Relaxed surfaces of SnGe2Sb2Zn3Te2 (I-4m2)

Miller indices refer to the conventional cell with roughly a = 4.3 Å, c = 30.5 Å. A slab's termination, or an adsorbate's site, needn't be the most stable one. Unless it was free, the lattice is the bulk crystal's, which may come from another functional.

A (001) slab (4 Ge, 4 Sb, 2 Sn, 4 Te and 6 Zn atoms), relaxed in r2SCAN+rVV10:
20
Lattice="6.1056 0 0 0 6.1056 0 0 0 29.4288" pbc="T T F"
Zn 1.526 1.526 8.485
Te 5.906 3.248 8.57
Te 3.252 5.91 8.57
Zn 4.579 1.526 10.175
Zn 1.526 4.579 10.163
Sb 0.022 0.016 11.62
Sb 3.031 3.037 11.62
Ge 1.526 1.526 13.223
Ge 4.579 4.579 13.176
Sn 3.07 0 14.714
Sn 6.088 3.053 14.714
Ge 1.526 4.579 16.206
Ge 4.579 1.526 16.253
Sb 3.031 3.068 17.809
Sb 0.022 6.09 17.809
Zn 1.526 1.526 19.266
Zn 4.579 4.579 19.254
Te 3.252 0.195 20.859
Te 5.906 2.858 20.859
Zn 1.526 4.579 20.944

A (001) slab (2 Ge, 2 Sb, 1 Sn, 2 Te and 3 Zn atoms), relaxed in r2SCAN+rVV10 with the first 4 atoms held:
10
Lattice="4.3173 0 0 0 4.3173 0 0 0 27.9992" pbc="T T F"
Te 0 0 11.705
Zn 0 2.159 13.238
Sb 2.159 2.159 14.668
Ge 2.159 0 16.248
Zn 0 2.159 7.109
Te 2.159 2.159 8.639
Zn 2.159 0 10.21
Sn 0 0 17.778
Ge 0 2.159 19.326
Sb 2.159 2.159 20.907

A (101) slab (6 Ge, 6 Sb, 3 Sn, 6 Te and 9 Zn atoms), relaxed in r2SCAN+rVV10 with the first 10 atoms held:
30
Lattice="4.3173 0 0 -2.1586 15.3019 0 0 0 26.4639" pbc="T T F"
Sn 2.159 14.693 11.414
Ge 2.159 0.891 11.628
Te 0 5.388 12.269
Zn 2.159 6.89 12.483
Sb 0 11.323 13.114
Ge 2.159 12.888 13.337
Sb 2.159 2.151 13.988
Zn 0 3.567 14.19
Te 2.159 8.086 14.834
Zn 0 9.604 15.05
Ge 2.159 1.862 7.148
Sn 0 0.407 7.777
Te 0 5.853 7.821
Sb 0 11.916 8.552
Zn 2.159 6.948 8.728
Ge 2.159 13.406 9.081
Sb 2.159 2.708 9.699
Zn 0 4.242 9.901
Te 2.159 8.744 10.584
Zn 0 10.322 10.648
Sn 2.159 14.042 15.726
Ge 2.159 0.282 15.863
Te 0 4.815 16.519
Zn 2.159 6.324 16.855
Sb 0 10.983 17.307
Zn 0 2.558 17.819
Ge 2.159 12.479 17.891
Sb 2.159 1.123 18.334
Zn 0 8.751 18.633
Te 2.159 7.442 19.216

A (118) slab (20 Ge, 20 Sb, 10 Sn, 20 Te and 30 Zn atoms), relaxed in r2SCAN+rVV10 with the first 38 atoms held:
100
Lattice="12.2111 0 0 3.0528 19.4576 0 0 0 26.1638" pbc="T T F"
Te 6.106 4.716 10.942
Te 12.211 4.716 10.942
Zn 4.579 2.565 11.168
Zn 10.685 2.565 11.168
Sb 6.106 0.494 11.46
Sb 12.211 0.494 11.46
Ge 7.632 17.764 11.656
Ge 13.738 17.764 11.656
Sn 3.053 15.626 11.894
Sn 9.158 15.626 11.894
Ge 7.632 13.488 12.131
Ge 13.738 13.488 12.131
Sb 3.053 11.3 12.327
Sb 9.158 11.3 12.327
Zn 1.526 9.229 12.619
Zn 7.632 9.229 12.619
Te 3.053 7.078 12.845
Te 9.158 7.078 12.845
Zn 1.526 4.939 13.082
Zn 7.632 4.939 13.082
Te 3.053 2.801 13.319
Te 9.158 2.801 13.319
Zn 1.526 0.65 13.545
Zn 7.632 0.65 13.545
Sb 6.106 18.036 13.836
Sb 12.211 18.036 13.836
Ge 4.579 15.848 14.033
Ge 10.685 15.848 14.033
Sn 6.106 13.71 14.27
Sn 12.211 13.71 14.27
Ge 4.579 11.572 14.508
Ge 10.685 11.572 14.508
Sb 6.106 9.384 14.704
Sb 12.211 9.384 14.704
Zn 4.579 7.313 14.995
Zn 10.685 7.313 14.995
Te 6.106 5.162 15.222
Te 12.211 5.162 15.222
Sn 11.533 0.819 7.285
Sb 3.448 15.46 7.405
Ge 8.492 18.208 7.727
Te 9.323 10.886 7.893
Te 3.184 10.986 7.905
Ge 14.251 17.69 7.87
Sb 9 15.572 7.962
Zn 2.139 13.372 8.294
Te 9.295 6.549 8.367
Te 3.167 6.644 8.391
Zn 8.122 13.094 8.377
Sb 3.2 2.225 8.845
Zn 8.081 8.784 8.848
Sb 9.152 1.988 8.926
Zn 1.981 8.884 8.866
Ge 1.367 0.297 9.229
Zn 8.063 4.397 9.182
Ge 10.4 19.395 9.211
Zn 2.019 4.462 9.278
Sn 6.243 17.736 9.393
Sn 12.219 17.514 9.536
Ge 10.82 15.325 9.835
Ge 4.728 15.555 9.763
Sb 12.309 13.151 9.9
Sb 6.091 13.267 9.986
Zn 4.528 11.139 10.148
Zn 10.664 11.133 10.175
Te 6.084 9.003 10.472
Te 12.171 8.97 10.487
Zn 4.516 6.838 10.618
Zn 10.609 6.801 10.635
Zn 10.618 3.049 15.544
Zn 4.506 3.068 15.532
Te 6.058 0.877 15.674
Te 12.195 0.906 15.692
Zn 7.577 18.188 16.016
Zn 13.72 18.209 15.989
Sb 9.144 16.069 16.181
Ge 13.862 14.008 16.335
Sb 3.146 16.182 16.258
Ge 7.782 13.783 16.399
Sn 3.054 11.821 16.625
Sn 9.298 11.603 16.771
Zn 8.124 5.429 16.881
Ge 7.48 9.582 16.931
Zn 1.961 5.47 16.984
Ge 13.454 9.931 16.954
Sb 3.048 7.885 17.24
Zn 8.069 1.028 17.289
Zn 1.991 1.063 17.325
Sb 9.314 7.659 17.319
Te 9.271 3.248 17.774
Te 3.191 3.316 17.796
Zn 11.175 16.195 17.791
Zn 5.19 16.006 17.871
Sb 12.049 13.728 18.211
Ge 5.084 11.675 18.292
Te 6.239 18.397 18.261
Te 12.369 18.404 18.267
Ge 11.544 11.091 18.441
Sb 6.495 13.904 18.753
Sn 5.429 9.089 18.873

A (1 1 10) slab (10 Ge, 10 Sb, 5 Sn, 10 Te and 15 Zn atoms), relaxed in r2SCAN+rVV10:
50
Lattice="6.1056 0 0 0 21.5052 0 0 0 22.9756" pbc="T T F"
Ge 4.489 10.34 6.799
Te 0.1 4.144 6.887
Sb 6.016 16.885 6.944
Sb 0.419 8.575 6.966
Te 6.049 21.268 6.95
Zn 4.961 2.001 7.624
Zn 5.198 6.436 7.607
Zn 4.819 19.077 7.682
Sn 5.623 12.504 7.769
Ge 4.621 14.957 7.873
Zn 1.531 4.275 9.084
Te 2.928 2.022 9.232
Sb 3.135 6.361 9.194
Zn 1.327 21.384 9.17
Ge 1.689 8.598 9.284
Sn 3.331 10.727 9.324
Zn 1.092 17.115 9.327
Te 2.785 19.186 9.31
Ge 1.532 12.715 9.527
Sb 2.731 15.071 9.613
Sb 0.019 4.168 11.239
Zn 4.492 2.108 11.376
Ge 4.674 6.376 11.372
Te 5.882 21.364 11.366
Sn 0.182 8.504 11.488
Zn 4.266 19.257 11.488
Ge 4.674 10.633 11.603
Zn 4.492 14.901 11.599
Te 5.882 17.15 11.61
Sb 0.019 12.841 11.737
Sb 2.731 1.938 13.363
Ge 1.532 4.294 13.448
Zn 1.092 21.399 13.648
Sn 3.331 6.281 13.652
Ge 1.689 8.41 13.691
Te 2.928 14.987 13.744
Te 2.785 19.328 13.665
Sb 3.135 10.648 13.781
Zn 1.327 17.13 13.806
Zn 1.531 12.734 13.891
Ge 4.621 2.052 15.102
Sn 5.623 4.505 15.206
Zn 4.819 19.437 15.294
Zn 5.198 10.572 15.368
Zn 4.961 15.008 15.351
Sb 6.016 0.124 16.032
Sb 0.419 8.434 16.01
Te 6.049 17.246 16.026
Te 0.1 12.864 16.089
Ge 4.489 6.668 16.177
